Relaxed structures from a DFT study of Si at the coincidence interface of Mo(110) with TiN(001)

They can include metastable forms and reference structures, such as a clean host or a free molecule. Learned potentials proposed many of the starting structures, and made any amorphous part.

A periodic cell (Mo70N40SiTi40), relaxed in r2SCAN with the first 32 atoms held:
151
Lattice="8.1857 0 0 1.819 10.29 0 0 0 22.2019" pbc="T T T"
N 4.09 0.006 18.455
N 6.087 2.063 18.514
N 3.911 8.24 18.514
N 8.182 0.006 18.633
Ti 6.169 0.065 18.627
Ti 4.034 2.012 18.583
Ti 6.021 4.099 18.626
Ti 3.978 6.204 18.626
Ti 5.964 8.291 18.583
Ti 3.829 10.238 18.627
N 2.019 2.012 18.674
Ti 8.172 2.114 18.725
N 4.009 4.093 18.707
N 8.087 4.115 18.713
Ti 1.993 4.153 18.685
N 1.911 6.188 18.713
N 5.989 6.21 18.707
Ti 8.005 6.15 18.685
Ti 1.826 8.189 18.725
N 7.979 8.291 18.674
Mo 4.085 3.926 20.912
Mo 5.914 6.377 20.912
Mo 2.296 1.406 21.02
Mo 7.702 8.897 21.02
Mo 7.676 1.219 21.227
Mo 5.025 1.287 21.184
Mo 6.89 3.856 21.203
Mo 3.109 6.447 21.203
Mo 4.973 9.016 21.184
Mo 2.322 9.084 21.227
Mo 1.296 3.853 21.275
Mo 8.702 6.45 21.275
Mo 4.091 0.006 1.056
Mo 3.177 2.605 1.105
Mo 5.881 2.58 1.093
Mo 2.304 5.146 1.147
Mo 5 5.15 1.084
Mo 7.697 5.157 1.148
Mo 4.119 7.722 1.093
Mo 6.824 7.695 1.105
Mo 1.371 0.047 1.151
Mo 0.46 2.554 1.165
Mo 9.541 7.747 1.165
Mo 8.63 10.254 1.151
Mo 2.291 1.288 3.34
Mo 5 1.297 3.335
Mo 4.099 3.863 3.342
Mo 6.816 3.871 3.345
Mo 3.187 6.428 3.345
Mo 5.904 6.438 3.344
Mo 5.003 9.002 3.334
Mo 7.713 9.012 3.34
Mo 7.718 1.292 3.353
Mo 1.362 3.86 3.354
Mo 8.641 6.439 3.355
Mo 2.285 9.008 3.352
Mo 4.094 0.004 5.536
Mo 5.922 2.594 5.536
Mo 4.084 7.705 5.536
Mo 1.359 0.011 5.558
Mo 0.477 2.573 5.56
Mo 3.185 2.595 5.57
Mo 2.275 5.15 5.568
Mo 5.002 5.149 5.589
Mo 7.729 5.15 5.568
Mo 6.82 7.702 5.569
Mo 9.528 7.726 5.56
Mo 8.645 10.288 5.558
Mo 5.081 1.389 7.673
Mo 4.924 8.91 7.672
Mo 2.301 1.291 7.78
Mo 7.746 1.274 7.79
Mo 1.362 3.819 7.802
Mo 4.113 3.905 7.828
Mo 6.916 3.893 7.771
Mo 3.091 6.407 7.77
Mo 5.893 6.395 7.826
Mo 8.644 6.48 7.804
Mo 2.261 9.027 7.79
Mo 7.706 9.008 7.779
Si 4.093 0.006 9.417
Mo 6.546 0.086 9.985
Mo 8.392 2.405 10.011
Mo 1.619 7.891 10.009
Mo 3.457 10.216 9.988
Mo 3.717 2.311 10.097
Mo 5.797 4.06 10.102
Mo 2.1 4.56 10.127
Mo 7.903 5.74 10.127
Mo 4.207 6.234 10.102
Mo 6.284 7.989 10.094
Ti 4.091 0.005 11.955
Ti 6.098 2.068 12.145
Ti 3.904 8.231 12.145
N 6.151 0.012 12.152
Ti 8.184 0.005 12.174
Ti 1.979 2.087 12.179
N 4.022 2.064 12.197
N 8.14 2.078 12.209
N 1.862 8.224 12.209
N 5.981 8.236 12.196
Ti 8.023 8.214 12.179
N 3.851 10.288 12.153
N 1.956 4.146 12.295
N 6.038 4.098 12.264
Ti 8.098 4.109 12.254
Ti 3.99 4.151 12.26
Ti 6.011 6.148 12.26
Ti 1.903 6.192 12.252
N 3.965 6.201 12.264
N 8.046 6.155 12.294
N 4.091 0.005 14.233
Ti 2.046 -0.001 14.29
Ti 6.136 0.012 14.291
N 8.183 0.005 14.304
Ti 4.037 2.047 14.306
N 1.996 2.062 14.332
N 6.091 2.06 14.289
Ti 8.143 2.064 14.323
Ti 1.858 8.237 14.321
N 3.91 8.241 14.29
N 8.004 8.239 14.331
Ti 5.963 8.254 14.305
Ti 1.958 4.125 14.388
N 3.999 4.119 14.378
Ti 6.04 4.107 14.362
N 8.091 4.121 14.382
N 1.909 6.18 14.382
Ti 3.96 6.193 14.363
N 6.001 6.182 14.378
Ti 8.042 6.176 14.388
Ti 4.089 0.006 16.448
N 2.042 0.005 16.452
N 6.138 0.007 16.452
Ti 8.183 0.006 16.48
Ti 1.992 2.05 16.51
N 4.045 2.059 16.455
Ti 6.098 2.05 16.46
N 8.141 2.059 16.496
N 1.951 4.119 16.544
Ti 3.994 4.113 16.534
N 6.049 4.122 16.508
Ti 8.1 4.109 16.523
Ti 1.899 6.193 16.523
N 3.95 6.18 16.508
Ti 6.005 6.189 16.533
N 8.049 6.183 16.543
N 1.857 8.244 16.496
N 5.955 8.243 16.455
Ti 3.901 8.251 16.459
Ti 8.007 8.252 16.509

A periodic cell (Mo70N40SiTi40), relaxed in r2SCAN with the first 32 atoms held:
151
Lattice="8.1857 0 0 1.819 10.29 0 0 0 22.2019" pbc="T T T"
N 4.09 0.006 18.455
N 6.087 2.063 18.514
N 3.911 8.24 18.514
N 8.182 0.006 18.633
Ti 6.169 0.065 18.627
Ti 4.034 2.012 18.583
Ti 6.021 4.099 18.626
Ti 3.978 6.204 18.626
Ti 5.964 8.291 18.583
Ti 3.829 10.238 18.627
N 2.019 2.012 18.674
Ti 8.172 2.114 18.725
N 4.009 4.093 18.707
N 8.087 4.115 18.713
Ti 1.993 4.153 18.685
N 1.911 6.188 18.713
N 5.989 6.21 18.707
Ti 8.005 6.15 18.685
Ti 1.826 8.189 18.725
N 7.979 8.291 18.674
Mo 4.085 3.926 20.912
Mo 5.914 6.377 20.912
Mo 2.296 1.406 21.02
Mo 7.702 8.897 21.02
Mo 7.676 1.219 21.227
Mo 5.025 1.287 21.184
Mo 6.89 3.856 21.203
Mo 3.109 6.447 21.203
Mo 4.973 9.016 21.184
Mo 2.322 9.084 21.227
Mo 1.296 3.853 21.275
Mo 8.702 6.45 21.275
Mo 3.178 2.575 1.105
Mo 5.884 2.551 1.093
Mo 2.306 5.115 1.145
Mo 4.999 5.12 1.089
Mo 7.697 5.125 1.15
Mo 4.121 7.691 1.092
Mo 6.822 7.661 1.098
Mo 8.629 10.221 1.15
Mo 5.909 10.267 1.057
Mo 1.368 0.014 1.151
Mo 0.46 2.521 1.163
Mo 9.545 7.715 1.167
Mo 2.291 1.232 3.336
Mo 4.997 1.231 3.334
Mo 4.106 3.802 3.343
Mo 6.819 3.808 3.346
Mo 3.193 6.372 3.349
Mo 5.905 6.372 3.346
Mo 2.291 8.949 3.348
Mo 5.008 8.937 3.33
Mo 7.715 8.949 3.332
Mo 7.72 1.234 3.355
Mo 1.367 3.801 3.355
Mo 8.646 6.379 3.354
Mo 5.906 2.482 5.546
Mo 7.736 5.06 5.549
Mo 5.895 10.179 5.514
Mo 8.648 10.177 5.547
Mo 0.468 2.483 5.557
Mo 3.182 2.505 5.569
Mo 2.304 5.051 5.563
Mo 5.01 5.066 5.589
Mo 1.357 7.638 5.553
Mo 4.097 7.632 5.558
Mo 6.815 7.623 5.578
Mo 3.182 10.203 5.554
Mo 4.937 1.068 7.619
Mo 6.912 3.793 7.726
Mo 3.139 6.308 7.748
Mo 8.714 6.354 7.74
Mo 7.746 1.146 7.764
Mo 2.283 1.179 7.782
Mo 1.386 3.721 7.804
Mo 4.153 3.781 7.847
Mo 5.934 6.324 7.834
Mo 4.933 8.837 7.821
Mo 2.263 8.929 7.786
Mo 7.695 8.851 7.797
Si 5.996 2.211 9.433
Mo 3.538 2.214 9.998
Mo 8.44 2.406 10.001
Mo 3.599 10.117 9.967
Mo 8.324 10.161 10.005
Mo 2.142 4.613 10.085
Mo 7.82 6.064 10.12
Mo 4.115 6.461 10.119
Mo 1.671 7.899 10.068
Mo 6.153 8.305 10.082
Mo 5.82 4.463 10.22
Ti 6.074 2.121 11.982
Ti 4.068 0.059 12.078
Ti 8.187 0.052 12.145
N 2.024 0.057 12.181
N 6.143 0.062 12.153
Ti 1.973 2.124 12.183
N 4.011 2.118 12.152
N 8.128 2.136 12.176
Ti 3.963 4.202 12.225
Ti 8.09 4.184 12.203
N 1.845 8.273 12.237
Ti 3.893 8.308 12.203
N 5.951 8.315 12.237
Ti 7.988 8.266 12.202
N 1.937 4.199 12.264
N 6.015 4.175 12.281
Ti 1.892 6.236 12.274
N 8.025 6.223 12.295
N 3.937 6.264 12.294
Ti 5.984 6.267 12.295
N 4.081 0.052 14.245
Ti 2.029 0.045 14.3
N 8.172 0.05 14.298
Ti 6.132 0.06 14.287
N 1.988 2.104 14.325
Ti 4.035 2.094 14.304
N 6.08 2.101 14.259
Ti 8.123 2.107 14.307
Ti 1.844 8.28 14.342
N 3.897 8.282 14.325
Ti 5.951 8.298 14.329
N 7.992 8.283 14.346
Ti 6.029 4.143 14.35
Ti 1.946 4.163 14.372
N 3.986 4.16 14.363
N 8.081 4.16 14.357
N 1.895 6.22 14.389
Ti 3.945 6.228 14.38
N 5.99 6.218 14.393
Ti 8.032 6.213 14.389
Ti 4.088 0.031 16.44
N 6.134 0.028 16.449
N 2.035 0.028 16.457
Ti 8.174 0.032 16.484
Ti 1.984 2.075 16.501
N 4.04 2.079 16.453
Ti 6.096 2.071 16.469
N 8.133 2.079 16.489
N 1.945 4.138 16.535
Ti 3.991 4.128 16.532
N 6.044 4.138 16.501
Ti 8.092 4.125 16.515
Ti 1.894 6.207 16.524
N 3.945 6.198 16.514
Ti 6.001 6.202 16.535
N 8.043 6.202 16.545
N 1.852 8.264 16.506
Ti 3.89 8.272 16.468
N 5.951 8.261 16.466
Ti 8.006 8.271 16.516

A periodic cell (Mo70N40SiTi40), relaxed in r2SCAN with the first 32 atoms held:
151
Lattice="8.1857 0 0 1.819 10.29 0 0 0 22.2019" pbc="T T T"
N 4.09 0.006 18.455
N 6.087 2.063 18.514
N 3.911 8.24 18.514
N 8.182 0.006 18.633
Ti 6.169 0.065 18.627
Ti 4.034 2.012 18.583
Ti 6.021 4.099 18.626
Ti 3.978 6.204 18.626
Ti 5.964 8.291 18.583
Ti 3.829 10.238 18.627
N 2.019 2.012 18.674
Ti 8.172 2.114 18.725
N 4.009 4.093 18.707
N 8.087 4.115 18.713
Ti 1.993 4.153 18.685
N 1.911 6.188 18.713
N 5.989 6.21 18.707
Ti 8.005 6.15 18.685
Ti 1.826 8.189 18.725
N 7.979 8.291 18.674
Mo 4.085 3.926 20.912
Mo 5.914 6.377 20.912
Mo 2.296 1.406 21.02
Mo 7.702 8.897 21.02
Mo 7.676 1.219 21.227
Mo 5.025 1.287 21.184
Mo 6.89 3.856 21.203
Mo 3.109 6.447 21.203
Mo 4.973 9.016 21.184
Mo 2.322 9.084 21.227
Mo 1.296 3.853 21.275
Mo 8.702 6.45 21.275
Mo 3.178 2.548 1.101
Mo 5.885 2.527 1.092
Mo 2.308 5.092 1.139
Mo 5.002 5.097 1.088
Mo 7.701 5.105 1.146
Mo 6.822 7.642 1.103
Mo 4.123 7.669 1.09
Mo 5.914 10.24 1.057
Mo 8.631 10.192 1.143
Mo 0.461 2.493 1.158
Mo 1.36 7.69 1.17
Mo 3.192 10.274 1.156
Mo 2.304 1.175 3.331
Mo 5.005 1.175 3.326
Mo 7.723 1.181 3.343
Mo 4.106 3.758 3.328
Mo 6.819 3.757 3.332
Mo 3.195 6.33 3.345
Mo 5.91 6.332 3.345
Mo 5.017 8.895 3.348
Mo 7.719 8.893 3.345
Mo 1.372 3.752 3.353
Mo 8.647 6.332 3.353
Mo 2.292 8.9 3.355
Mo 0.48 2.392 5.517
Mo 5.896 2.396 5.507
Mo 2.299 4.985 5.541
Mo 7.725 4.982 5.547
Mo 3.184 10.137 5.55
Mo 3.205 2.414 5.56
Mo 5.003 5.003 5.559
Mo 1.361 7.56 5.559
Mo 4.115 7.553 5.567
Mo 6.837 7.558 5.599
Mo 5.925 10.122 5.56
Mo 8.632 10.123 5.57
Mo 6.79 3.566 7.594
Mo 7.713 1.042 7.749
Mo 1.421 3.581 7.729
Mo 8.736 6.208 7.747
Mo 2.293 1.093 7.757
Mo 4.126 3.651 7.781
Mo 3.171 6.205 7.768
Mo 4.937 8.771 7.755
Mo 2.291 8.858 7.759
Mo 4.987 1.046 7.867
Mo 5.961 6.255 7.879
Mo 7.745 8.755 7.866
Si 7.979 4.471 9.458
Mo 6.372 0.068 9.982
Mo 3.712 2.076 9.991
Mo 8.467 2.111 9.992
Mo 2.198 4.663 10.031
Mo 3.614 10.15 10.029
Mo 5.58 4.242 10.066
Mo 4.205 6.579 10.125
Mo 1.794 7.952 10.094
Mo 5.967 8.521 10.139
Mo 7.736 6.699 10.242
Ti 8.064 4.245 11.986
Ti 6.065 2.149 12.069
Ti 1.975 2.177 12.143
N 2.009 0.099 12.215
Ti 4.065 0.132 12.168
N 6.128 0.12 12.184
Ti 8.159 0.087 12.155
N 4.006 2.16 12.191
N 8.123 2.176 12.162
N 1.928 4.246 12.21
Ti 3.962 4.227 12.191
N 6.009 4.208 12.198
Ti 1.889 6.282 12.232
N 3.934 6.291 12.296
Ti 5.959 6.288 12.277
N 8.002 6.284 12.297
N 1.836 8.329 12.257
Ti 3.877 8.343 12.268
N 5.924 8.379 12.28
Ti 7.99 8.379 12.283
Ti 2.015 0.085 14.322
N 4.073 0.085 14.291
Ti 6.128 0.096 14.312
N 8.165 0.087 14.313
N 1.976 2.14 14.315
Ti 4.023 2.133 14.312
N 6.075 2.137 14.259
Ti 8.121 2.15 14.301
N 3.981 4.189 14.346
Ti 6.034 4.173 14.336
N 8.072 4.19 14.313
Ti 1.925 4.193 14.357
Ti 3.938 6.246 14.381
N 5.981 6.245 14.379
Ti 8.022 6.234 14.382
N 1.886 6.251 14.372
Ti 1.84 8.31 14.358
N 3.889 8.309 14.352
Ti 5.938 8.324 14.353
N 7.983 8.306 14.376
Ti 4.081 0.047 16.448
N 2.03 0.044 16.468
N 6.132 0.043 16.46
Ti 8.173 0.049 16.498
Ti 1.976 2.096 16.503
N 4.035 2.097 16.458
Ti 6.094 2.094 16.456
N 8.13 2.097 16.484
Ti 3.984 4.146 16.529
Ti 8.09 4.14 16.522
N 1.939 4.152 16.525
N 6.041 4.153 16.493
Ti 1.887 6.215 16.52
N 3.94 6.21 16.514
Ti 5.999 6.21 16.527
N 8.04 6.212 16.54
N 1.848 8.277 16.514
Ti 3.884 8.28 16.469
N 5.947 8.273 16.478
Ti 8.004 8.279 16.511

A periodic cell (Mo70N40SiTi40), relaxed in r2SCAN with the first 32 atoms held:
151
Lattice="8.1857 0 0 1.819 10.29 0 0 0 22.2019" pbc="T T T"
N 4.09 0.006 18.455
N 6.087 2.063 18.514
N 3.911 8.24 18.514
N 8.182 0.006 18.633
Ti 6.169 0.065 18.627
Ti 4.034 2.012 18.583
Ti 6.021 4.099 18.626
Ti 3.978 6.204 18.626
Ti 5.964 8.291 18.583
Ti 3.829 10.238 18.627
N 2.019 2.012 18.674
Ti 8.172 2.114 18.725
N 4.009 4.093 18.707
N 8.087 4.115 18.713
Ti 1.993 4.153 18.685
N 1.911 6.188 18.713
N 5.989 6.21 18.707
Ti 8.005 6.15 18.685
Ti 1.826 8.189 18.725
N 7.979 8.291 18.674
Mo 4.085 3.926 20.912
Mo 5.914 6.377 20.912
Mo 2.296 1.406 21.02
Mo 7.702 8.897 21.02
Mo 7.676 1.219 21.227
Mo 5.025 1.287 21.184
Mo 6.89 3.856 21.203
Mo 3.109 6.447 21.203
Mo 4.973 9.016 21.184
Mo 2.322 9.084 21.227
Mo 1.296 3.853 21.275
Mo 8.702 6.45 21.275
Mo 1.367 0.047 1.148
Mo 4.087 0.007 1.054
Mo 3.173 2.603 1.101
Mo 5.876 2.582 1.088
Mo 2.299 5.144 1.142
Mo 4.996 5.15 1.083
Mo 7.694 5.159 1.141
Mo 4.117 7.721 1.088
Mo 6.819 7.697 1.1
Mo 8.624 10.255 1.146
Mo 0.452 2.552 1.161
Mo 9.541 7.75 1.161
Mo 2.281 1.292 3.33
Mo 4.979 1.298 3.336
Mo 7.705 1.295 3.341
Mo 1.355 3.864 3.344
Mo 4.086 3.87 3.329
Mo 6.798 3.869 3.337
Mo 3.187 6.432 3.338
Mo 5.901 6.432 3.33
Mo 8.632 6.436 3.344
Mo 2.281 9.007 3.341
Mo 5.006 9.002 3.336
Mo 7.705 9.01 3.329
Mo 1.369 0.019 5.533
Mo 4.08 0.004 5.538
Mo 5.862 2.597 5.522
Mo 8.626 2.596 5.515
Mo 4.12 7.701 5.523
Mo 9.54 7.705 5.514
Mo 8.61 10.283 5.534
Mo 3.155 2.586 5.585
Mo 2.269 5.146 5.556
Mo 4.991 5.149 5.577
Mo 7.712 5.155 5.555
Mo 6.826 7.712 5.582
Mo 7.61 1.353 7.615
Mo 2.359 8.945 7.611
Mo 2.23 1.298 7.773
Mo 4.917 1.353 7.798
Mo 1.305 3.836 7.79
Mo 4.07 3.901 7.833
Mo 6.845 3.904 7.759
Mo 3.138 6.398 7.759
Mo 5.912 6.397 7.831
Mo 8.673 6.471 7.793
Mo 5.051 8.937 7.787
Mo 7.738 9.004 7.771
Si 0.03 0.016 9.525
Mo 8.318 2.505 9.987
Mo 1.672 7.807 9.98
Mo 5.884 0.169 10.072
Mo 3.765 2.132 10.117
Mo 5.753 4.03 10.106
Mo 2.18 4.497 10.095
Mo 7.825 5.786 10.095
Mo 4.245 6.262 10.101
Mo 6.259 8.17 10.1
Mo 4.167 10.157 10.084
Ti 0.007 0.007 11.979
N 2.05 0 12.203
Ti 4.101 0.004 12.19
N 6.147 0.013 12.202
Ti 1.993 2.101 12.176
Ti 6.088 2.079 12.184
N 8.149 2.075 12.167
Ti 8.104 4.119 12.227
Ti 1.903 6.184 12.224
Ti 6.015 6.152 12.247
N 1.862 8.229 12.164
Ti 3.923 8.224 12.182
N 5.987 8.229 12.25
Ti 8.017 8.203 12.168
N 4.026 2.073 12.257
N 1.961 4.147 12.286
N 6.04 4.103 12.273
Ti 3.991 4.152 12.254
N 3.967 6.201 12.269
N 8.046 6.156 12.283
N 0.001 0.006 14.288
Ti 2.035 -0.001 14.3
N 4.095 0.006 14.295
Ti 6.155 0.012 14.301
N 2 2.066 14.335
Ti 4.038 2.064 14.332
N 6.098 2.062 14.305
Ti 8.152 2.056 14.318
Ti 1.855 8.247 14.315
N 3.909 8.24 14.302
Ti 5.969 8.239 14.33
N 8.007 8.237 14.333
Ti 1.959 4.131 14.387
N 4.001 4.126 14.383
Ti 6.045 4.109 14.369
N 8.096 4.119 14.369
N 1.91 6.185 14.367
Ti 3.961 6.195 14.368
N 6.004 6.177 14.382
Ti 8.046 6.173 14.387
Ti 4.091 0.007 16.443
N 2.04 0.008 16.458
N 6.144 0.005 16.458
Ti 8.185 0.006 16.506
Ti 1.986 2.053 16.512
N 4.045 2.064 16.469
Ti 6.107 2.053 16.458
N 8.143 2.058 16.493
N 1.952 4.12 16.543
Ti 3.995 4.117 16.544
N 6.05 4.123 16.51
Ti 8.101 4.11 16.518
Ti 1.9 6.193 16.519
N 3.951 6.18 16.509
Ti 6.007 6.186 16.544
N 8.05 6.183 16.542
N 1.859 8.246 16.492
N 5.958 8.239 16.468
Ti 8.016 8.25 16.512
Ti 3.894 8.25 16.456

A periodic cell (Mo69N40SiTi40), relaxed in r2SCAN with the first 32 atoms held:
150
Lattice="8.1857 0 0 1.819 10.29 0 0 0 22.2019" pbc="T T T"
N 4.09 0.006 18.455
N 6.087 2.063 18.514
N 3.911 8.24 18.514
N 8.182 0.006 18.633
Ti 6.169 0.065 18.627
Ti 4.034 2.012 18.583
Ti 6.021 4.099 18.626
Ti 3.978 6.204 18.626
Ti 5.964 8.291 18.583
Ti 3.829 10.238 18.627
N 2.019 2.012 18.674
Ti 8.172 2.114 18.725
N 4.009 4.093 18.707
N 8.087 4.115 18.713
Ti 1.993 4.153 18.685
N 1.911 6.188 18.713
N 5.989 6.21 18.707
Ti 8.005 6.15 18.685
Ti 1.826 8.189 18.725
N 7.979 8.291 18.674
Mo 4.085 3.926 20.912
Mo 5.914 6.377 20.912
Mo 2.296 1.406 21.02
Mo 7.702 8.897 21.02
Mo 7.676 1.219 21.227
Mo 5.025 1.287 21.184
Mo 6.89 3.856 21.203
Mo 3.109 6.447 21.203
Mo 4.973 9.016 21.184
Mo 2.322 9.084 21.227
Mo 1.296 3.853 21.275
Mo 8.702 6.45 21.275
Mo 4.088 0.003 1.073
Mo 3.176 2.601 1.122
Mo 5.88 2.578 1.105
Mo 5.001 5.146 1.107
Mo 4.115 7.719 1.105
Mo 6.82 7.695 1.121
Mo 1.37 0.043 1.168
Mo 0.456 2.55 1.181
Mo 2.303 5.139 1.159
Mo 7.697 5.156 1.157
Mo 9.539 7.748 1.182
Mo 8.628 10.253 1.168
Mo 2.287 1.281 3.364
Mo 4.993 1.288 3.365
Mo 7.715 1.288 3.379
Mo 1.367 3.849 3.388
Mo 4.099 3.858 3.369
Mo 6.813 3.861 3.371
Mo 3.187 6.433 3.369
Mo 5.899 6.431 3.367
Mo 8.638 6.431 3.375
Mo 2.272 9.01 3.391
Mo 4.999 9 3.364
Mo 7.708 9.008 3.366
Mo 1.364 0.001 5.597
Mo 4.077 0 5.597
Mo 6.789 0 5.621
Mo 0.464 2.566 5.587
Mo 3.203 2.563 5.632
Mo 5.909 2.561 5.59
Mo 2.275 5.148 5.592
Mo 4.994 5.143 5.609
Mo 7.716 5.137 5.591
Mo 4.096 7.716 5.589
Mo 6.811 7.699 5.601
Mo 9.537 7.712 5.588
Si 5.028 1.29 7.746
Mo 7.719 1.249 7.81
Mo 2.31 1.301 7.82
Mo 1.337 3.814 7.807
Mo 6.863 3.842 7.796
Mo 3.113 6.424 7.779
Mo 5.902 6.4 7.849
Mo 8.651 6.458 7.807
Mo 2.272 9.035 7.811
Mo 7.708 8.992 7.8
Mo 4.104 3.867 7.855
Mo 4.971 8.974 7.854
Mo 6.292 0.217 9.93
Mo 3.873 1.973 9.989
Mo 8.3 2.467 9.993
Mo 1.634 7.863 10
Mo 6.242 8.264 10.042
Mo 3.638 10.13 9.966
Mo 5.749 4.088 10.097
Mo 2.183 4.526 10.076
Mo 7.814 5.812 10.097
Mo 4.254 6.292 10.082
Ti 4.097 0.01 12.048
Ti 8.176 0.016 12.062
Ti 2.002 2.088 12.079
Ti 6.08 2.069 12.11
Ti 8.002 8.23 12.108
Ti 3.908 8.255 12.118
N 2.033 0.011 12.159
N 6.151 0.015 12.151
N 4.027 2.061 12.18
N 8.142 2.082 12.171
N 1.96 4.142 12.248
Ti 3.99 4.133 12.19
Ti 8.098 4.119 12.193
Ti 1.901 6.191 12.191
Ti 6.001 6.178 12.212
N 1.849 8.234 12.18
N 5.968 8.257 12.207
N 6.037 4.109 12.259
N 3.959 6.21 12.255
N 8.037 6.169 12.267
N 4.09 0.013 14.236
Ti 2.034 0.009 14.261
Ti 6.146 0.016 14.267
N 8.182 0.011 14.268
N 1.995 2.067 14.299
Ti 4.033 2.054 14.282
N 6.091 2.062 14.275
Ti 8.145 2.065 14.279
Ti 1.959 4.126 14.345
N 3.997 4.125 14.347
Ti 6.036 4.111 14.338
N 8.09 4.125 14.347
N 1.907 6.185 14.348
Ti 3.957 6.197 14.341
Ti 1.855 8.248 14.286
N 3.906 8.248 14.279
N 8.003 8.244 14.308
Ti 5.96 8.259 14.293
N 5.999 6.185 14.356
Ti 8.04 6.181 14.356
N 2.039 0.01 16.438
Ti 4.088 0.01 16.434
N 6.139 0.008 16.438
N 4.042 2.063 16.443
N 5.956 8.244 16.448
Ti 8.183 0.01 16.48
Ti 1.986 2.056 16.508
Ti 6.102 2.055 16.452
N 8.14 2.06 16.475
N 1.949 4.121 16.522
Ti 3.992 4.117 16.528
N 6.048 4.124 16.494
Ti 8.1 4.111 16.504
Ti 1.898 6.193 16.506
N 3.949 6.183 16.494
Ti 6.006 6.189 16.528
N 8.049 6.186 16.527
N 1.857 8.247 16.478
Ti 3.896 8.253 16.454
Ti 8.012 8.25 16.51

A periodic cell (Mo69N40SiTi40), relaxed in r2SCAN with the first 32 atoms held:
150
Lattice="8.1857 0 0 1.819 10.29 0 0 0 22.2019" pbc="T T T"
N 4.09 0.006 18.455
N 6.087 2.063 18.514
N 3.911 8.24 18.514
N 8.182 0.006 18.633
Ti 6.169 0.065 18.627
Ti 4.034 2.012 18.583
Ti 6.021 4.099 18.626
Ti 3.978 6.204 18.626
Ti 5.964 8.291 18.583
Ti 3.829 10.238 18.627
N 2.019 2.012 18.674
Ti 8.172 2.114 18.725
N 4.009 4.093 18.707
N 8.087 4.115 18.713
Ti 1.993 4.153 18.685
N 1.911 6.188 18.713
N 5.989 6.21 18.707
Ti 8.005 6.15 18.685
Ti 1.826 8.189 18.725
N 7.979 8.291 18.674
Mo 4.085 3.926 20.912
Mo 5.914 6.377 20.912
Mo 2.296 1.406 21.02
Mo 7.702 8.897 21.02
Mo 7.676 1.219 21.227
Mo 5.025 1.287 21.184
Mo 6.89 3.856 21.203
Mo 3.109 6.447 21.203
Mo 4.973 9.016 21.184
Mo 2.322 9.084 21.227
Mo 1.296 3.853 21.275
Mo 8.702 6.45 21.275
Mo 3.171 2.593 1.113
Mo 5.875 2.569 1.099
Mo 4.995 5.139 1.099
Mo 4.114 7.71 1.1
Mo 6.816 7.685 1.115
Mo 5.905 10.283 1.068
Mo 1.366 0.033 1.163
Mo 0.452 2.54 1.174
Mo 2.298 5.135 1.154
Mo 7.691 5.148 1.154
Mo 9.536 7.736 1.177
Mo 8.623 10.241 1.156
Mo 2.283 1.262 3.35
Mo 4.986 1.267 3.355
Mo 7.709 1.269 3.368
Mo 1.351 3.839 3.367
Mo 4.087 3.844 3.359
Mo 6.799 3.846 3.36
Mo 3.178 6.414 3.366
Mo 5.892 6.417 3.363
Mo 8.627 6.42 3.372
Mo 2.274 8.983 3.371
Mo 4.997 8.98 3.362
Mo 7.702 8.988 3.36
Mo 0.453 2.524 5.556
Mo 3.171 2.55 5.597
Mo 5.884 2.536 5.564
Mo 2.253 5.12 5.582
Mo 4.984 5.125 5.604
Mo 7.712 5.117 5.58
Mo 4.083 7.685 5.591
Mo 6.795 7.682 5.616
Mo 9.52 7.696 5.583
Mo 8.619 10.25 5.595
Mo 3.172 10.254 5.589
Mo 5.897 10.257 5.572
Mo 6.841 3.783 7.703
Mo 2.278 1.24 7.787
Mo 7.708 1.205 7.787
Mo 1.328 3.749 7.793
Mo 4.062 3.851 7.82
Mo 3.076 6.371 7.768
Mo 8.635 6.438 7.84
Mo 2.25 8.99 7.833
Mo 7.68 8.965 7.806
Mo 5.003 1.29 7.852
Mo 5.899 6.363 7.882
Mo 4.946 8.932 7.85
Si 7.896 5.009 9.675
Mo 6.39 0.124 9.96
Mo 3.713 2.055 10.031
Mo 8.392 2.315 9.993
Mo 1.611 7.887 10.008
Mo 6.213 8.209 10.018
Mo 3.592 10.12 9.977
Mo 5.649 3.982 10.059
Mo 2.16 4.562 10.106
Mo 4.219 6.319 10.083
Ti 4.094 0.011 12.021
Ti 8.182 0.014 12.103
Ti 1.993 2.105 12.131
Ti 6.094 2.076 12.102
Ti 8.092 4.188 12.099
Ti 3.919 8.25 12.138
N 2.032 0.016 12.173
N 6.149 0.031 12.164
N 4.027 2.062 12.199
N 8.149 2.103 12.182
N 6.039 4.114 12.227
N 1.964 4.168 12.25
Ti 3.998 4.164 12.211
Ti 1.898 6.221 12.245
Ti 6.069 6.163 12.152
N 1.859 8.248 12.198
Ti 8.007 8.242 12.192
N 5.979 8.254 12.198
N 3.989 6.215 12.255
N 8.058 6.213 12.356
N 4.093 0.016 14.238
Ti 2.043 0.014 14.267
Ti 6.14 0.032 14.277
N 8.184 0.025 14.281
N 1.995 2.078 14.309
Ti 4.04 2.061 14.289
N 6.094 2.078 14.269
Ti 8.144 2.084 14.284
Ti 1.955 4.141 14.348
N 4.003 4.133 14.347
Ti 6.048 4.123 14.336
N 8.094 4.133 14.342
Ti 3.97 6.204 14.339
N 6.006 6.191 14.345
Ti 1.863 8.257 14.318
N 3.916 8.253 14.287
Ti 5.962 8.255 14.293
N 8.008 8.257 14.333
N 1.916 6.197 14.368
Ti 8.047 6.193 14.406
N 2.041 0.014 16.442
Ti 4.088 0.015 16.443
N 6.14 0.015 16.443
N 4.044 2.067 16.447
Ti 8.185 0.016 16.484
Ti 1.988 2.061 16.505
Ti 6.102 2.061 16.454
N 8.141 2.067 16.476
N 1.95 4.124 16.524
Ti 3.995 4.12 16.525
N 6.051 4.129 16.491
Ti 8.101 4.115 16.52
Ti 1.903 6.197 16.51
N 3.955 6.186 16.497
Ti 6.006 6.192 16.54
N 5.957 8.248 16.451
N 1.861 8.252 16.494
Ti 3.901 8.256 16.456
Ti 8.013 8.258 16.503
N 8.05 6.189 16.553
